Relaxed structures: Fm-3m Co2FeSi(110) on Fm-3m Ag(110)

1 cell of Co2FeSi(110) on 2 of Ag(110), with [1-10] along [001]; the film is strained by +3.3% and +3.3% in the plane and −3.7% along its normal. The learned potential PET-MAD placed the film on the substrate, for up to three pairs of terminations. DFT then relaxed up to 6 Å on each side of the interface, with the rest of the substrate held and the rest of the film rigid, and the same atoms of each slab alone.

The interface (16 Ag, 12 Co, 6 Fe and 6 Si atoms), relaxed in r2SCAN+rVV10:
40
Lattice="0 4.0827 0 -5.7737 0 0 0 0 35.84" pbc="T T F"
Ag -4.33 2.042 7.114
Ag -1.443 2.042 7.114
Ag -5.771 0.001 8.437
Ag -2.884 0.001 8.437
Ag -4.326 2.042 9.937
Ag -1.439 2.042 9.937
Ag -5.773 0.001 11.36
Ag -2.886 0.001 11.36
Ag -4.327 2.047 12.819
Ag -1.441 2.047 12.819
Ag -2.882 0.009 14.247
Ag -5.769 0.012 14.254
Ag -4.316 2.058 15.725
Ag -1.444 2.058 15.725
Ag -2.879 0.048 17.088
Ag -5.766 4.073 17.084
Fe -2.878 2.193 19.096
Si -5.765 2.206 19.207
Co -4.343 0.177 19.292
Co -1.414 0.177 19.292
Fe -5.765 0.171 21.143
Si -2.878 0.172 21.098
Co -4.314 2.212 21.122
Co -1.443 2.212 21.122
Si -5.765 2.217 23.045
Fe -2.878 2.217 23.041
Co -4.298 0.177 23.064
Co -1.459 0.176 23.064
Fe -5.765 0.176 24.976
Si -2.878 0.176 24.976
Co -4.322 2.217 24.976
Co -1.435 2.217 24.976
Co -4.322 0.176 26.878
Co -1.435 0.176 26.878
Si -5.765 2.217 26.878
Fe -2.878 2.217 26.878
Fe -5.765 0.176 28.781
Si -2.878 0.176 28.781
Co -4.322 2.217 28.781
Co -1.435 2.217 28.781

The strained slab of Fm-3m Co2FeSi(110) alone (12 Co, 6 Fe and 6 Si atoms), relaxed in r2SCAN+rVV10:
24
Lattice="0 4.0827 0 -5.7737 0 0 0 0 23.04" pbc="T T F"
Si -5.762 2.255 6.689
Fe -2.874 2.255 6.689
Co -4.358 0.186 6.758
Co -1.391 0.241 6.758
Fe -5.761 0.214 8.627
Si -2.875 0.214 8.574
Co -1.431 2.248 8.636
Co -4.319 2.261 8.636
Si -5.761 2.255 10.547
Fe -2.875 2.255 10.542
Co -4.293 0.213 10.557
Co -1.456 0.214 10.557
Fe -5.761 0.214 12.471
Si -2.875 0.214 12.471
Co -4.318 2.255 12.471
Co -1.431 2.255 12.471
Co -4.318 0.214 14.374
Co -1.431 0.214 14.374
Si -5.761 2.255 14.374
Fe -2.875 2.255 14.374
Fe -5.761 0.214 16.277
Si -2.875 0.214 16.277
Co -4.318 2.255 16.277
Co -1.431 2.255 16.277
